Relaxed crystal structures

Sr8YV3O16 (P4/m), relaxed in r2SCAN+U:
{"group": "P4/m", "cell": {"a": 5.563, "c": 12.686}, "sites": [["Sr", "2g", 0, 0, 0.1339], ["Sr", "2h", 0.5, 0.5, 0.1364], ["Sr", "4i", 0, 0.5, 0.3444], ["Y", "1b", 0, 0, 0.5], ["V", "1d", 0.5, 0.5, 0.5], ["V", "2e", 0, 0.5, 0], ["O", "4j", 0.2519, 0.252, 0], ["O", "4i", 0, 0.5, 0.1494], ["O", "4k", 0.3221, 0.2221, 0.5], ["O", "2g", 0, 0, 0.3244], ["O", "2h", 0.5, 0.5, 0.343]]}

Sr8YV3O16 (I4/m), relaxed in r2SCAN+U:
{"group": "I4/m", "cell": {"a": 7.831, "c": 25.753}, "sites": [["Sr", "4e", 0, 0, 0.0669], ["Sr", "4e", 0, 0, 0.435], ["Sr", "8g", 0, 0.5, 0.0671], ["Sr", "16i", 0.2265, 0.2366, 0.3293], ["Y", "4d", 0, 0.5, 0.25], ["V", "4e", 0, 0, 0.2351], ["V", "8h", 0.2492, 0.2492, 0], ["O", "4e", 0, 0, 0.1679], ["O", "4e", 0, 0, 0.3416], ["O", "8g", 0, 0.5, 0.163], ["O", "8h", 0.0003, 0.2476, 0], ["O", "8h", 0.2483, 0.4997, 0], ["O", "16i", 0.0475, 0.776, 0.2488], ["O", "16i", 0.2478, 0.7511, 0.074]]}

Ba3V2O7 (I4/mmm), relaxed in r2SCAN+U:
{"group": "I4/mmm", "cell": {"a": 4.03, "c": 20.74}, "sites": [["Ba", "2b", 0, 0, 0.5], ["Ba", "4e", 0, 0, 0.3204], ["V", "4e", 0, 0, 0.0946], ["O", "2a", 0, 0, 0], ["O", "8g", 0, 0.5, 0.0938], ["O", "4e", 0, 0, 0.1831]]}

LiYVO4 (Pmc21), relaxed in r2SCAN+U:
{"group": "Pmc2_1", "cell": {"a": 3.061, "b": 10.343, "c": 9.139}, "sites": [["Y", "2a", 0, 0.4027, 0.756], ["Y", "2b", 0.5, 0.0959, 0.247], ["V", "2a", 0, 0.8587, 0.4226], ["V", "2a", 0, 0.3668, 0.4375], ["Li", "2b", 0.5, 0.641, 0.5755], ["Li", "2b", 0.5, 0.1429, 0.5734], ["O", "2a", 0, 0.9301, 0.2349], ["O", "2a", 0, 0.2047, 0.1083], ["O", "2a", 0, 0.5248, 0.5143], ["O", "2a", 0, 0.1947, 0.3983], ["O", "2b", 0.5, 0.5762, 0.7992], ["O", "2b", 0.5, 0.2692, 0.8708], ["O", "2b", 0.5, 0.9702, 0.4751], ["O", "2b", 0.5, 0.3307, 0.5852]]}
